Relaxed surfaces of Cr3TeSe2 (P63/mmc)

Miller indices refer to the conventional cell with roughly a = 3.9 Å, c = 18.7 Å. A slab's termination, or an adsorbate's site, needn't be the most stable one. Unless it was free, the lattice is the bulk crystal's, which may come from another functional.

A (10-10) slab (24 Cr, 16 Se and 8 Te atoms, net moment 96 μB), relaxed in r2SCAN+rVV10:
48
Lattice="3.8694 0 0 0 18.7854 0 0 0 31.0352" pbc="T T F"
Te 0 14.089 7.144
Cr 1.935 12.529 8.445
Cr 1.935 15.649 8.445
Se 0 11.014 9.531
Se 0 17.164 9.531
Cr 1.935 9.572 10.639
Cr 1.935 18.606 10.639
Te 1.935 14.089 10.726
Se 0 1.343 11.64
Se 0 8.049 11.64
Cr 0 12.385 11.749
Cr 0 15.793 11.749
Cr 1.935 2.864 12.566
Cr 1.935 6.529 12.566
Se 1.935 11.014 12.936
Se 1.935 17.164 12.936
Te 0 4.696 13.449
Cr 0 9.415 13.862
Cr 0 18.763 13.862
Te 0 14.089 14.025
Se 1.935 1.466 14.968
Se 1.935 7.926 14.968
Cr 1.935 12.435 15.173
Cr 1.935 15.743 15.173
Cr 0 3.042 15.862
Cr 0 6.351 15.862
Se 0 10.859 16.068
Se 0 17.319 16.068
Te 1.935 4.696 17.01
Cr 1.935 0.022 17.173
Cr 1.935 9.371 17.173
Te 1.935 14.089 17.586
Se 0 1.621 18.1
Se 0 7.772 18.1
Cr 0 12.257 18.469
Cr 0 15.921 18.469
Cr 1.935 2.992 19.286
Cr 1.935 6.401 19.286
Se 1.935 10.736 19.396
Se 1.935 17.442 19.396
Te 0 4.696 20.309
Cr 0 0.179 20.396
Cr 0 9.213 20.396
Se 1.935 1.621 21.504
Se 1.935 7.772 21.504
Cr 0 3.136 22.59
Cr 0 6.257 22.59
Te 1.935 4.696 23.891

A (10-12) slab (24 Cr, 16 Se and 8 Te atoms, net moment 96 μB), relaxed in r2SCAN+rVV10:
48
Lattice="3.8694 0 0 0 19.9452 0 0 0 26.9423" pbc="T T F"
Te 1.935 14.317 7.032
Se 1.935 0.79 7.329
Cr 0 12.437 7.828
Se 1.935 10.663 8.37
Cr 0 1.826 8.563
Cr 0 15.413 8.725
Cr 0 8.928 8.938
Cr 1.935 18.867 8.937
Se 1.935 7.158 9.379
Cr 0 5.407 9.732
Te 1.935 3.387 9.979
Se 1.935 16.566 10.163
Se 0 19.766 10.43
Te 0 13.245 10.484
Cr 1.935 11.271 10.899
Se 0 9.566 11.581
Cr 1.935 1.037 11.724
Cr 1.935 7.732 11.923
Cr 0 17.595 11.878
Cr 1.935 14.51 12.042
Se 0 5.948 12.469
Cr 1.935 4.156 12.781
Te 0 2.199 13.35
Se 1.935 18.722 13.422
Se 0 15.539 13.52
Te 1.935 12.116 13.592
Cr 0 10.159 14.161
Se 1.935 8.367 14.474
Cr 0 19.75 14.901
Cr 0 6.583 15.019
Cr 1.935 16.665 15.064
Cr 0 13.278 15.218
Se 1.935 4.749 15.361
Cr 0 3.044 16.043
Te 1.935 1.07 16.459
Se 1.935 14.494 16.512
Se 0 17.694 16.779
Te 0 10.928 16.963
Cr 1.935 8.908 17.21
Se 0 7.157 17.564
Cr 1.935 5.387 18.004
Cr 0 15.393 18.005
Cr 1.935 18.847 18.218
Cr 1.935 12.489 18.38
Se 0 3.652 18.573
Cr 1.935 1.878 19.114
Se 0 13.525 19.613
Te 0 -0.002 19.91

A (10-11) slab (24 Cr, 16 Se and 8 Te atoms, net moment 96 μB), relaxed in r2SCAN+rVV10 with the first 29 atoms held:
48
Lattice="3.8694 0 0 1.9347 19.082 0 0 0 31.0254" pbc="T T F"
Cr 3.869 8.07 11.514
Se 1.935 16.027 11.799
Se 1.935 6.387 12.349
Te 3.869 12.693 12.339
Cr 3.869 1.376 12.59
Cr 1.935 10.819 13.139
Cr 3.869 4.732 13.188
Cr 3.869 17.317 13.164
Cr 1.935 14.175 13.738
Te 1.935 2.858 13.988
Se 3.869 9.164 13.979
Se 1.935 18.606 14.529
Cr 1.935 7.481 14.813
Se 3.869 15.438 15.098
Se 3.869 5.799 15.648
Te 1.935 12.105 15.638
Cr 1.935 0.788 15.889
Cr 3.869 10.231 16.438
Cr 1.935 4.143 16.487
Cr 1.935 16.728 16.463
Cr 3.869 13.586 17.037
Te 3.869 2.269 17.287
Se 1.935 8.575 17.278
Se 3.869 18.018 17.827
Cr 3.869 6.893 18.112
Se 1.935 14.85 18.397
Se 1.935 5.21 18.947
Te 3.869 11.516 18.937
Cr 3.869 0.2 19.187
Cr 1.935 15.47 7.741
Se 3.869 16.811 8.638
Te 1.935 13.018 8.791
Cr 3.869 11.364 9.9
Cr 1.935 17.988 10.026
Cr 3.869 14.698 10.338
Se 1.935 9.733 10.746
Se 1.935 0.14 11.329
Cr 1.935 9.721 19.64
Cr 3.869 16.159 19.688
Cr 3.869 3.621 19.802
Te 1.935 1.737 20.47
Se 3.869 8.024 20.477
Se 1.935 17.483 21.064
Cr 1.935 6.372 21.331
Se 3.869 4.678 22.175
Cr 3.869 18.838 22.379
Cr 1.935 2.93 22.944
Te 3.869 1.12 23.906

A (20-21) slab (42 Cr, 28 Se and 14 Te atoms, net moment 168 μB), relaxed in r2SCAN+rVV10 with the first 54 atoms held:
84
Lattice="3.8694 0 0 1.9347 37.72 0 0 0 30.5394" pbc="T T F"
Se 3.869 26.166 11.444
Se 1.935 16.711 11.722
Cr 3.869 30.65 11.844
Cr 3.869 8.76 12.134
Cr 1.935 21.195 12.122
Cr 3.869 34.045 12.147
Cr 1.935 24.59 12.425
Se 1.935 0.809 12.547
Te 3.869 13.438 12.552
Se 1.935 29.074 12.825
Cr 3.869 18.116 12.969
Se 1.935 7.157 13.113
Te 3.869 22.794 13.386
Se 1.935 35.422 13.391
Cr 1.935 11.641 13.513
Cr 3.869 2.187 13.791
Cr 1.935 15.036 13.816
Cr 3.869 27.471 13.803
Cr 3.869 5.581 14.094
Se 1.935 19.52 14.216
Te 3.869 32.149 14.22
Se 3.869 10.065 14.494
Cr 3.869 36.827 14.638
Se 1.935 25.868 14.782
Te 1.935 3.785 15.055
Se 3.869 16.414 15.06
Cr 1.935 30.352 15.182
Cr 1.935 8.462 15.472
Cr 3.869 20.898 15.46
Cr 1.935 33.747 15.484
Cr 3.869 24.292 15.763
Se 3.869 0.511 15.884
Te 1.935 13.14 15.889
Se 3.869 28.776 16.163
Cr 1.935 17.818 16.307
Se 3.869 6.86 16.451
Te 1.935 22.496 16.724
Se 3.869 35.125 16.729
Cr 3.869 11.344 16.851
Cr 1.935 1.889 17.129
Cr 1.935 27.174 17.141
Cr 3.869 14.738 17.153
Cr 1.935 5.284 17.432
Se 3.869 19.222 17.553
Te 1.935 31.851 17.558
Se 1.935 9.768 17.831
Cr 1.935 36.529 17.975
Se 3.869 25.571 18.12
Te 3.869 3.487 18.393
Se 1.935 16.116 18.398
Cr 3.869 30.055 18.519
Cr 3.869 8.165 18.81
Cr 1.935 20.6 18.798
Cr 1.935 23.995 19.1
Te 3.869 32.746 7.497
Cr 1.935 15.801 7.721
Se 3.869 17.208 8.508
Cr 1.935 31.035 8.62
Cr 1.935 34.234 8.902
Te 1.935 13.452 8.989
Se 3.869 29.394 9.555
Cr 1.935 18.505 9.782
Se 3.869 35.682 10.114
Cr 3.869 11.896 10.233
Cr 3.869 15.259 10.381
Cr 1.935 27.767 10.503
Se 3.869 19.852 10.974
Te 1.935 32.437 10.985
Se 1.935 10.349 11.221
Cr 1.935 37.107 11.346
Se 1.935 0.252 19.182
Se 1.935 28.46 19.436
Cr 3.869 17.536 19.591
Se 1.935 6.535 19.74
Te 3.869 22.209 19.961
Cr 3.869 1.672 20.442
Cr 3.869 26.876 20.423
Cr 3.869 4.906 20.728
Se 1.935 18.962 20.825
Se 1.935 25.261 21.38
Te 1.935 3.174 21.841
Cr 3.869 20.411 22.042
Cr 3.869 23.611 22.326
Te 1.935 21.898 23.445
